Relaxed structures from a DFT study of As on Si's site next to B on Si's site in Si (Fd-3m)

They can include metastable forms and reference structures, such as a clean host or a free molecule. Learned potentials proposed many of the starting structures, and made any amorphous part.

A periodic cell (AsBSi254), relaxed in HSE06:
256
Lattice="-10.8781 10.8781 10.8781 10.8781 -10.8781 10.8781 10.8781 10.8781 -10.8781" pbc="T T T"
Si 9.518 9.518 -9.519
Si 10.878 8.158 -8.157
Si 8.158 10.878 -8.158
Si 9.519 6.798 -6.797
Si 6.805 9.517 -6.792
Si 10.88 5.443 -5.434
Si 8.17 8.16 -5.427
Si 5.439 10.878 -5.439
Si 9.519 4.081 -4.078
Si 14.955 4.099 -4.062
Si 6.801 6.798 -4.078
Si 12.24 6.804 -4.071
Si 4.078 9.518 -4.079
Si 9.538 9.517 -4.059
Si 6.799 12.238 -4.079
Si 10.88 2.725 -2.717
Si 16.316 2.725 -2.718
Si 8.163 5.443 -2.717
Si 13.602 5.47 -2.69
Si 5.44 8.158 -2.72
Si 10.912 8.166 -2.686
Si 2.718 10.88 -2.721
Si 8.162 10.879 -2.717
Si 5.44 13.608 -2.729
Si 4.079 1.36 -1.361
Si 9.519 1.363 -1.361
Si 14.957 1.361 -1.36
Si 6.801 4.08 -1.363
Si 12.239 4.09 -1.358
Si 4.079 6.793 -1.366
Si 9.526 6.804 -1.357
Si 1.358 9.519 -1.36
Si 6.8 9.518 -1.359
Si 4.079 12.244 -1.365
Si -0.002 0.001 -0.001
Si 5.44 0.004 0.002
Si 10.877 0.001 -0.001
Si 2.718 2.721 -0.001
Si 8.169 2.731 0.001
Si 13.596 2.722 -0.001
Si 5.44 5.439 -0.002
Si 16.298 5.449 -0.011
Si 10.907 5.47 0.005
Si 2.721 8.157 -0.004
Si 8.163 8.161 0.002
Si 5.44 10.881 -0.003
Si 2.718 13.599 -0.001
Si 2.715 19.035 0.002
Si 12.283 6.859 1.341
Si 4.079 -1.359 1.361
Si 9.518 -1.359 1.361
Si 14.957 -1.36 1.36
Si 1.353 1.366 1.36
Si 6.805 1.367 1.36
Si 12.237 1.361 1.36
Si 17.676 1.359 1.359
Si 4.08 4.079 1.359
Si 9.536 4.099 1.358
Si 14.956 4.082 1.359
Si 1.361 6.799 1.359
Si 6.8 6.8 1.359
Si 4.08 9.519 1.36
Si 9.528 9.52 1.359
Si 1.358 12.238 1.36
Si 6.8 12.238 1.36
Si 4.078 14.958 1.361
Si 1.353 17.671 1.36
Si 5.441 -2.722 2.72
Si 10.878 -2.721 2.72
Si 16.319 -2.72 2.722
Si 2.716 0.003 2.721
Si 8.159 0.002 2.721
Si 13.594 -0.001 2.721
Si -0.011 2.73 2.721
Si 5.439 2.72 2.721
Si 10.879 2.725 2.719
Si 16.314 2.718 2.716
Si 2.72 5.439 2.72
Si 8.16 5.441 2.721
Si 13.586 5.449 2.7
Si 0.001 8.162 2.716
Si 5.439 8.156 2.722
Si 10.887 8.159 2.72
Si 2.721 10.882 2.721
Si 8.163 10.876 2.717
Si -0.005 13.596 2.719
Si 5.44 13.598 2.72
Si -2.721 16.316 2.721
Si 2.717 16.317 2.721
Si 4.078 -4.078 4.081
Si 9.519 -4.081 4.08
Si 14.956 -4.081 4.079
Si 1.36 -1.36 4.081
Si 6.798 -1.358 4.081
Si 12.231 -1.359 4.085
Si -1.36 1.359 4.08
Si 4.079 1.359 4.081
Si 9.518 1.363 4.082
Si 14.956 1.359 4.079
Si 1.36 4.08 4.08
Si 6.799 4.079 4.081
Si 12.24 4.086 4.08
Si 17.674 4.076 4.077
Si -1.357 6.802 4.077
Si 4.081 6.793 4.086
Si 9.52 6.803 4.076
Si 14.935 6.813 4.066
Si 1.361 9.52 4.079
Si 6.8 9.52 4.079
Si -1.367 12.236 4.08
Si 4.079 12.245 4.086
Si 1.356 14.958 4.082
Si 5.44 -5.438 5.441
Si 2.721 -2.717 5.444
Si 8.157 -2.72 5.441
Si 13.595 -2.72 5.44
Si 0.002 0.001 5.443
Si 5.436 -0.002 5.444
Si 10.867 -0.001 5.449
Si -2.719 2.72 5.44
Si 2.719 2.718 5.443
Si 8.154 2.717 5.444
Si 13.596 2.721 5.437
Si -0.001 5.439 5.44
Si 10.874 5.44 5.438
Si -2.74 8.15 5.419
Si 2.72 8.158 5.439
Si 8.16 8.158 5.438
Si -0.002 10.88 5.437
Si 5.44 10.88 5.44
Si -2.721 13.602 5.438
Si 2.72 13.609 5.449
Si -5.438 16.316 5.438
Si 5.438 5.427 5.451
Si 9.519 -6.799 6.797
Si 6.795 -4.075 6.801
Si 12.234 -4.082 6.799
Si 4.078 -1.358 6.809
Si 9.498 -1.357 6.816
Si 1.362 1.358 6.803
Si 6.794 1.358 6.807
Si 12.234 1.361 6.8
Si -1.36 4.079 6.8
Si 4.081 4.06 6.819
Si 9.516 4.079 6.8
Si 14.953 4.095 6.784
Si -4.082 6.802 6.802
Si 1.36 6.798 6.799
Si 6.799 6.797 6.8
Si 12.24 6.799 6.792
Si -1.375 9.522 6.784
Si 4.08 9.519 6.799
Si 9.535 9.521 6.779
Si -4.079 12.236 6.792
Si 1.358 12.242 6.8
Si 6.801 12.242 6.799
Si 13.598 -5.449 8.148
Si -0.011 8.158 8.149
Si 8.168 10.878 8.148
Si 8.157 -5.438 8.155
Si 5.439 -2.72 8.169
Si 10.873 -2.719 8.16
Si 2.718 0.002 8.171
Si 8.127 -0.005 8.188
Si 0 2.719 8.159
Si 5.431 2.686 8.192
Si 10.872 2.718 8.161
Si -2.719 5.439 8.158
Si 2.719 5.435 8.161
Si 8.155 5.434 8.161
Si 13.595 5.442 8.157
Si -5.443 8.162 8.16
Si 5.439 8.158 8.159
Si 10.879 8.159 8.154
Si -2.723 10.88 8.157
Si 2.718 10.879 8.158
Si -5.44 13.596 8.154
Si 9.519 -9.517 9.515
Si 6.799 -6.792 9.521
Si 12.236 -6.8 9.515
Si 9.511 -4.08 9.521
Si -1.356 1.358 9.521
Si 9.508 1.358 9.52
Si -4.079 4.08 9.519
Si 1.362 4.075 9.521
Si 6.794 4.071 9.521
Si 12.234 4.078 9.517
Si -6.801 6.799 9.52
Si -1.36 6.798 9.519
Si 4.079 6.797 9.519
Si 9.518 6.796 9.515
Si -9.519 9.519 9.517
Si -4.08 9.52 9.52
Si 1.353 9.519 9.513
Si 6.805 9.519 9.512
Si 4.06 -4.019 9.564
Si 1.412 -1.366 9.571
Si 6.738 -1.34 9.564
Si 4.085 1.308 9.571
Si 8.156 -8.157 10.877
Si 10.876 -5.436 10.876
Si 8.148 -2.7 10.867
Si 0.012 0.002 10.877
Si 10.875 0.002 10.877
Si -2.716 2.718 10.878
Si 2.718 2.707 10.877
Si 8.127 2.691 10.883
Si -5.439 5.439 10.879
Si 0.002 5.435 10.878
Si 5.436 5.435 10.88
Si 10.867 5.429 10.879
Si -2.72 8.158 10.879
Si 2.716 8.158 10.875
Si 8.159 8.158 10.876
Si 5.44 10.877 10.875
Si 2.866 -2.569 11.025
Si 5.289 -0.146 11.025
Si 9.503 -6.783 12.234
Si 6.784 -4.065 12.216
Si 9.516 -1.359 12.237
B 4.057 -1.338 12.216
Si 1.412 1.308 12.244
Si 6.739 1.315 12.219
Si -1.34 4.06 12.24
Si 4.078 4.07 12.237
Si 9.498 4.062 12.236
Si -4.074 6.793 12.24
Si 1.36 6.797 12.238
Si 6.798 6.797 12.237
Si 2.866 -0.146 13.448
As 5.31 -2.59 13.469
Si 8.138 -5.419 13.607
Si 8.149 0.012 13.578
Si 0.033 2.686 13.591
Si 5.439 2.71 13.598
Si -2.708 5.427 13.597
Si 2.721 5.435 13.595
Si 1.405 -1.341 14.897
Si 6.784 -1.337 14.943
Si 4.06 1.315 14.898
Si -1.352 1.358 14.953
Si -4.078 4.079 14.958
Si 1.362 4.071 14.953
Si 6.795 4.077 14.954
Si 5.448 -5.419 16.297
Si 2.708 -2.7 16.308
Si 0.029 -0.005 16.287
Si 5.419 0.011 16.308
Si -2.715 2.717 16.314
Si 2.724 2.691 16.287
Si 0.002 5.434 16.314
Si 4.078 -1.359 17.675
Si 1.361 1.358 17.667
Si 4.077 4.062 17.658
Si 2.718 0.002 19.035
Si 0.002 2.718 19.031

A periodic cell (AsBSi254), relaxed in DD-r2SCAN (8.5% exact exchange):
256
Lattice="-10.8755 10.8755 10.8755 10.8755 -10.8755 10.8755 10.8755 10.8755 -10.8755" pbc="T T T"
Si 9.515 9.516 -9.517
Si 10.874 8.157 -8.155
Si 8.156 10.875 -8.156
Si 9.516 6.797 -6.795
Si 6.802 9.514 -6.791
Si 10.877 5.442 -5.433
Si 8.167 8.158 -5.426
Si 5.438 10.875 -5.438
Si 9.516 4.08 -4.078
Si 14.951 4.098 -4.061
Si 6.798 6.797 -4.077
Si 12.237 6.802 -4.07
Si 4.077 9.516 -4.078
Si 9.535 9.515 -4.059
Si 6.797 12.235 -4.079
Si 10.877 2.725 -2.717
Si 16.312 2.724 -2.717
Si 8.161 5.442 -2.716
Si 13.599 5.468 -2.69
Si 5.438 8.157 -2.719
Si 10.907 8.164 -2.686
Si 8.16 10.876 -2.717
Si 5.438 13.605 -2.729
Si 4.077 1.36 -1.361
Si 9.516 1.363 -1.361
Si 14.953 1.361 -1.36
Si 6.799 4.079 -1.363
Si 12.236 4.089 -1.358
Si 4.077 6.792 -1.366
Si 9.523 6.802 -1.357
Si 6.798 9.516 -1.359
Si 4.077 12.241 -1.365
Si 5.438 0.004 0.001
Si 10.874 0.001 -0.001
Si 2.717 2.72 -0.001
Si 8.166 2.73 0.001
Si 13.592 2.722 -0.002
Si 5.438 5.437 -0.002
Si 16.294 5.448 -0.011
Si 10.903 5.468 0.005
Si 2.719 8.155 -0.004
Si 8.16 8.159 0.002
Si 5.438 10.879 -0.003
Si 2.717 13.596 -0.001
Si 2.714 19.031 0.001
Si 12.279 6.856 1.341
Si 4.077 -1.359 1.36
Si 9.515 -1.359 1.36
Si 14.953 -1.36 1.359
Si 1.353 1.366 1.359
Si 6.802 1.366 1.359
Si 12.234 1.361 1.359
Si 17.672 1.358 1.358
Si 4.078 4.079 1.359
Si 9.532 4.098 1.357
Si 14.952 4.081 1.359
Si 1.36 6.798 1.358
Si 6.798 6.798 1.358
Si 4.078 9.517 1.359
Si 9.525 9.518 1.358
Si 1.357 12.235 1.359
Si 6.798 12.235 1.36
Si 4.077 14.954 1.36
Si 1.352 17.667 1.359
Si 5.439 -2.721 2.72
Si 10.874 -2.72 2.719
Si 16.315 -2.719 2.721
Si 2.715 0.003 2.72
Si 8.157 0.002 2.72
Si 13.59 -0.001 2.72
Si -0.011 2.729 2.72
Si 5.437 2.719 2.72
Si 10.876 2.724 2.718
Si 16.309 2.718 2.716
Si 2.719 5.438 2.72
Si 8.157 5.439 2.72
Si 13.583 5.448 2.7
Si 0.001 8.16 2.716
Si 5.438 8.155 2.721
Si 10.884 8.157 2.719
Si 2.719 10.879 2.72
Si 8.16 10.874 2.717
Si -0.006 13.593 2.718
Si 5.438 13.595 2.719
Si -2.721 16.312 2.72
Si 2.716 16.313 2.72
Si 4.076 -4.077 4.08
Si 9.516 -4.08 4.079
Si 14.952 -4.08 4.078
Si 1.359 -1.359 4.08
Si 6.796 -1.358 4.08
Si 12.228 -1.359 4.084
Si -1.361 1.359 4.079
Si 4.078 1.359 4.08
Si 9.515 1.363 4.081
Si 14.952 1.358 4.078
Si 1.359 4.079 4.079
Si 6.797 4.078 4.08
Si 12.237 4.085 4.079
Si 17.669 4.075 4.076
Si -1.357 6.8 4.076
Si 4.079 6.792 4.084
Si 9.518 6.801 4.075
Si 14.931 6.811 4.065
Si 1.36 9.518 4.078
Si 6.798 9.518 4.078
Si -1.367 12.233 4.079
Si 4.077 12.242 4.084
Si 1.355 14.954 4.081
Si 5.438 -5.436 5.439
Si 2.72 -2.716 5.442
Si 8.155 -2.72 5.439
Si 13.592 -2.72 5.438
Si 0.001 0.001 5.442
Si 5.435 -0.002 5.442
Si 10.864 0 5.448
Si -2.719 2.72 5.438
Si 2.718 2.717 5.442
Si 8.152 2.717 5.443
Si 13.592 2.721 5.435
Si -0.001 5.437 5.438
Si 5.436 5.426 5.449
Si 10.871 5.439 5.437
Si -2.739 8.148 5.418
Si 2.719 8.156 5.438
Si 8.157 8.156 5.437
Si -0.002 10.878 5.435
Si 5.438 10.878 5.438
Si -2.721 13.598 5.437
Si 2.719 13.606 5.448
Si -5.438 16.312 5.437
Si 9.516 -6.798 6.796
Si 6.793 -4.074 6.8
Si 12.231 -4.081 6.797
Si 4.076 -1.358 6.807
Si 9.496 -1.357 6.814
Si 1.361 1.357 6.801
Si 6.792 1.357 6.805
Si 12.231 1.361 6.798
Si -1.36 4.078 6.798
Si 4.079 4.059 6.817
Si 9.514 4.078 6.798
Si 14.949 4.093 6.783
Si -4.082 6.8 6.8
Si 1.359 6.797 6.797
Si 6.797 6.796 6.798
Si 12.237 6.797 6.791
Si -1.375 9.52 6.783
Si 4.078 9.517 6.797
Si 9.532 9.518 6.778
Si -4.079 12.233 6.791
Si 1.357 12.239 6.798
Si 6.799 12.239 6.797
Si 13.594 -5.447 8.146
Si -0.011 8.156 8.147
Si 8.166 10.875 8.146
Si 8.155 -5.436 8.153
Si 5.437 -2.719 8.166
Si 10.87 -2.718 8.158
Si 2.716 0.002 8.169
Si 8.125 -0.005 8.185
Si 13.593 0.001 8.156
Si 0 2.719 8.157
Si 5.43 2.686 8.189
Si 10.869 2.717 8.159
Si -2.719 5.437 8.156
Si 2.718 5.434 8.159
Si 8.152 5.433 8.159
Si 13.592 5.441 8.155
Si -5.442 8.16 8.158
Si 5.437 8.156 8.156
Si 10.876 8.157 8.152
Si -2.722 10.878 8.155
Si 2.717 10.877 8.156
Si -5.439 13.593 8.152
Si 9.516 -9.515 9.513
Si 6.797 -6.79 9.518
Si 12.233 -6.798 9.513
Si 9.509 -4.079 9.518
Si 12.233 -1.359 9.516
Si -1.356 1.357 9.518
Si 9.505 1.358 9.518
Si -4.078 4.079 9.517
Si 1.361 4.074 9.518
Si 6.792 4.07 9.519
Si 12.231 4.078 9.515
Si -6.799 6.798 9.517
Si -1.361 6.797 9.517
Si 4.078 6.796 9.517
Si 9.515 6.795 9.513
Si -4.079 9.518 9.517
Si 1.353 9.517 9.51
Si 6.802 9.517 9.51
Si 4.059 -4.019 9.561
Si 1.41 -1.365 9.567
Si 6.737 -1.341 9.561
Si 4.083 1.309 9.567
Si 10.874 -10.874 10.875
Si 8.153 -8.155 10.874
Si 10.873 -5.435 10.874
Si 8.146 -2.7 10.865
Si 0.011 0.002 10.874
Si 10.872 0.002 10.874
Si -2.716 2.717 10.875
Si 2.716 2.707 10.874
Si 8.125 2.691 10.881
Si -5.438 5.438 10.876
Si 0.001 5.434 10.875
Si 5.435 5.433 10.878
Si 10.864 5.428 10.876
Si -2.72 8.156 10.876
Si 2.715 8.156 10.873
Si 8.157 8.156 10.874
Si 5.438 10.875 10.872
Si 2.862 -2.571 11.019
Si 5.289 -0.143 11.019
Si 9.501 -6.782 12.231
Si 6.783 -4.065 12.213
Si 9.513 -1.358 12.234
B 4.052 -1.334 12.209
Si 1.41 1.309 12.241
Si 6.737 1.315 12.217
Si -1.341 4.059 12.237
Si 4.076 4.069 12.234
Si 9.496 4.062 12.233
Si -4.073 6.792 12.237
Si 1.359 6.796 12.235
Si 6.796 6.796 12.234
Si 2.862 -0.144 13.447
As 5.31 -2.591 13.467
Si 8.136 -5.418 13.604
Si 8.146 0.011 13.576
Si 0.032 2.686 13.587
Si 5.437 2.71 13.595
Si -2.708 5.426 13.593
Si 2.72 5.433 13.592
Si 1.403 -1.341 14.895
Si 6.783 -1.337 14.941
Si 4.059 1.315 14.895
Si -1.352 1.357 14.949
Si 1.361 4.07 14.949
Si -4.077 4.078 14.955
Si 6.793 4.076 14.95
Si 5.446 -5.418 16.294
Si 2.707 -2.7 16.304
Si 0.028 -0.005 16.283
Si 5.418 0.011 16.304
Si -2.715 2.717 16.31
Si 2.723 2.691 16.283
Si 0.002 5.433 16.31
Si 4.077 -1.358 17.671
Si 1.36 1.358 17.663
Si 4.075 4.062 17.654
Si 2.716 0.002 19.03
Si 0.001 2.717 19.027
Si 1.358 -1.359 20.39

A periodic cell (AsBSi254), relaxed in r2SCAN:
256
Lattice="-10.8885 10.8885 10.8885 10.8885 -10.8885 10.8885 10.8885 10.8885 -10.8885" pbc="T T T"
Si 9.526 9.527 -9.528
Si 10.887 8.166 -8.165
Si 8.165 10.888 -8.166
Si 9.527 6.805 -6.803
Si 6.81 9.526 -6.799
Si 10.89 5.448 -5.439
Si 8.176 8.168 -5.432
Si 5.444 10.888 -5.444
Si 9.527 4.085 -4.082
Si 14.968 4.103 -4.066
Si 6.806 6.805 -4.082
Si 12.251 6.81 -4.075
Si 4.081 9.527 -4.083
Si 9.545 9.526 -4.064
Si 6.805 12.249 -4.083
Si 10.889 2.728 -2.72
Si 16.331 2.727 -2.72
Si 8.17 5.448 -2.719
Si 13.614 5.475 -2.693
Si 5.444 8.166 -2.722
Si 10.92 8.174 -2.689
Si 8.169 10.889 -2.72
Si 5.444 13.621 -2.732
Si 4.082 1.362 -1.362
Si 9.527 1.365 -1.362
Si 14.97 1.363 -1.361
Si 6.807 4.084 -1.364
Si 12.25 4.093 -1.359
Si 4.081 6.8 -1.367
Si 9.534 6.81 -1.358
Si 6.806 9.527 -1.36
Si 4.082 12.256 -1.366
Si 4.081 17.694 -1.359
Si 5.444 0.004 0.002
Si 10.886 0.001 -0.001
Si 2.72 2.724 -0.001
Si 8.175 2.733 0.001
Si 13.608 2.725 -0.001
Si 19.051 2.724 -0.002
Si 5.444 5.444 -0.002
Si 10.916 5.475 0.005
Si 16.312 5.454 -0.011
Si 2.722 8.165 -0.003
Si 8.17 8.169 0.002
Si 5.444 10.892 -0.003
Si 2.72 13.612 -0.001
Si 2.717 19.053 0.002
Si 12.293 6.865 1.343
Si 4.081 -1.36 1.362
Si 9.526 -1.36 1.362
Si 14.97 -1.362 1.361
Si 1.354 1.367 1.361
Si 6.81 1.368 1.361
Si 12.248 1.363 1.361
Si 17.692 1.36 1.36
Si 4.083 4.083 1.361
Si 9.543 4.103 1.359
Si 14.97 4.086 1.361
Si 1.361 6.806 1.36
Si 6.806 6.806 1.36
Si 4.083 9.528 1.361
Si 9.535 9.529 1.36
Si 6.806 12.249 1.362
Si 1.358 12.25 1.361
Si 4.081 14.972 1.362
Si 1.353 17.688 1.361
Si 5.445 -2.724 2.723
Si 10.887 -2.723 2.723
Si 16.334 -2.723 2.725
Si 2.718 0.003 2.723
Si 8.166 0.002 2.724
Si 13.606 -0.001 2.724
Si -0.011 2.732 2.723
Si 5.443 2.723 2.724
Si 10.889 2.727 2.722
Si 16.328 2.721 2.719
Si 2.721 5.444 2.723
Si 8.167 5.446 2.723
Si 13.598 5.454 2.703
Si 0 8.17 2.719
Si 5.444 8.164 2.725
Si 10.896 8.166 2.723
Si 2.722 10.892 2.724
Si 8.17 10.887 2.72
Si -0.006 13.609 2.722
Si 5.444 13.611 2.723
Si -2.725 16.331 2.723
Si 2.719 16.332 2.723
Si 4.081 -4.082 4.085
Si 9.527 -4.085 4.084
Si 14.969 -4.085 4.083
Si 1.36 -1.361 4.085
Si 6.803 -1.36 4.085
Si 12.242 -1.36 4.089
Si -1.363 1.361 4.084
Si 4.082 1.361 4.085
Si 9.526 1.365 4.086
Si 14.969 1.36 4.083
Si 1.36 4.084 4.084
Si 6.805 4.083 4.085
Si 12.25 4.09 4.084
Si 17.69 4.08 4.081
Si -1.359 6.808 4.081
Si 4.084 6.8 4.089
Si 9.528 6.809 4.08
Si 14.947 6.818 4.071
Si 1.361 9.529 4.083
Si 6.806 9.529 4.083
Si -1.369 12.248 4.084
Si 4.081 12.256 4.089
Si 1.356 14.972 4.086
Si 5.444 -5.443 5.446
Si 2.723 -2.719 5.449
Si 8.164 -2.723 5.446
Si 13.607 -2.723 5.445
Si 0.001 0.001 5.448
Si 5.441 -0.002 5.449
Si -2.723 2.723 5.445
Si 2.72 2.72 5.448
Si 8.161 2.72 5.45
Si 13.607 2.724 5.442
Si -0.002 5.444 5.445
Si 10.884 5.446 5.444
Si -2.743 8.158 5.425
Si 2.721 8.166 5.445
Si 8.167 8.166 5.443
Si -0.003 10.891 5.442
Si 5.444 10.891 5.445
Si -2.725 13.614 5.443
Si -5.445 16.331 5.443
Si 10.876 0 5.454
Si 5.442 5.433 5.456
Si 2.721 13.622 5.454
Si 9.527 -6.806 6.804
Si 6.8 -4.079 6.808
Si 12.245 -4.085 6.805
Si 4.08 -1.359 6.815
Si 9.507 -1.359 6.823
Si 1.362 1.359 6.81
Si 6.8 1.359 6.814
Si 12.245 1.363 6.807
Si -1.362 4.083 6.806
Si 4.083 4.064 6.825
Si 9.524 4.083 6.806
Si 14.966 4.098 6.791
Si -4.087 6.808 6.809
Si 1.36 6.805 6.805
Si 6.805 6.804 6.806
Si 12.25 6.805 6.799
Si -1.377 9.532 6.791
Si 4.083 9.528 6.806
Si 9.543 9.53 6.786
Si -4.084 12.248 6.799
Si 1.358 12.253 6.807
Si 6.806 12.253 6.805
Si 13.61 -5.454 8.156
Si 8.164 -5.443 8.163
Si 5.443 -2.722 8.176
Si 10.882 -2.721 8.168
Si 2.719 0.002 8.179
Si 8.134 -0.005 8.195
Si 13.608 0.001 8.165
Si -0.001 2.722 8.167
Si 5.436 2.69 8.199
Si 10.881 2.72 8.169
Si -2.723 5.444 8.166
Si 2.72 5.441 8.168
Si 8.161 5.44 8.169
Si 13.607 5.447 8.165
Si -5.449 8.17 8.168
Si -0.011 8.166 8.157
Si 5.443 8.165 8.167
Si 10.889 8.167 8.162
Si -2.726 10.891 8.165
Si 2.72 10.89 8.166
Si 8.175 10.888 8.156
Si -5.446 13.609 8.162
Si 9.527 -9.526 9.524
Si 6.805 -6.799 9.53
Si 12.247 -6.806 9.524
Si 9.52 -4.084 9.53
Si 12.247 -1.361 9.527
Si -1.358 1.359 9.53
Si 9.516 1.359 9.53
Si -4.084 4.084 9.528
Si 1.362 4.079 9.53
Si 6.8 4.075 9.53
Si 12.245 4.082 9.526
Si -1.363 6.805 9.528
Si 4.082 6.804 9.528
Si 9.526 6.803 9.524
Si -4.085 9.529 9.529
Si 1.354 9.528 9.522
Si 6.81 9.528 9.521
Si 4.063 -4.024 9.572
Si 1.41 -1.367 9.578
Si 6.745 -1.342 9.572
Si 4.088 1.311 9.578
Si 10.886 -10.887 10.888
Si 10.886 -5.441 10.887
Si 8.156 -2.703 10.878
Si 0.011 0.002 10.887
Si 10.885 0.002 10.887
Si -2.72 2.72 10.888
Si 2.719 2.71 10.887
Si 8.134 2.694 10.894
Si -5.445 5.444 10.889
Si 0.001 5.441 10.888
Si 5.441 5.44 10.891
Si 10.876 5.435 10.889
Si -2.723 8.166 10.889
Si 2.718 8.166 10.886
Si 8.166 8.166 10.887
Si 5.444 10.888 10.885
Si 2.864 -2.574 11.033
Si 5.294 -0.144 11.033
Si 9.511 -6.79 12.246
Si 6.792 -4.071 12.226
Si 9.524 -1.36 12.249
B 4.055 -1.334 12.223
Si 6.745 1.317 12.231
Si 4.08 4.074 12.248
Si 9.507 4.066 12.248
Si 6.803 6.804 12.249
Si 1.41 1.311 12.256
Si -1.343 4.064 12.251
Si -4.079 6.8 12.252
Si 1.36 6.804 12.25
As 5.315 -2.594 13.483
Si 2.864 -0.144 13.463
Si 8.146 -5.425 13.62
Si 8.156 0.012 13.592
Si 0.031 2.69 13.604
Si 5.443 2.713 13.611
Si -2.712 5.433 13.61
Si 2.723 5.44 13.608
Si 1.404 -1.342 14.913
Si 4.063 1.317 14.913
Si 6.792 -1.337 14.96
Si -1.354 1.359 14.967
Si -4.083 4.083 14.973
Si 1.362 4.075 14.967
Si 6.8 4.081 14.968
Si 5.452 -5.425 16.314
Si 2.71 -2.703 16.324
Si 0.027 -0.005 16.303
Si 5.424 0.011 16.324
Si -2.718 2.72 16.329
Si 2.726 2.694 16.303
Si 0.001 5.439 16.329
Si 4.081 -1.36 17.692
Si 1.361 1.359 17.684
Si 4.08 4.066 17.675
Si 0.001 2.72 19.049
Si 2.719 0.002 19.053
Si 1.36 -1.361 20.415
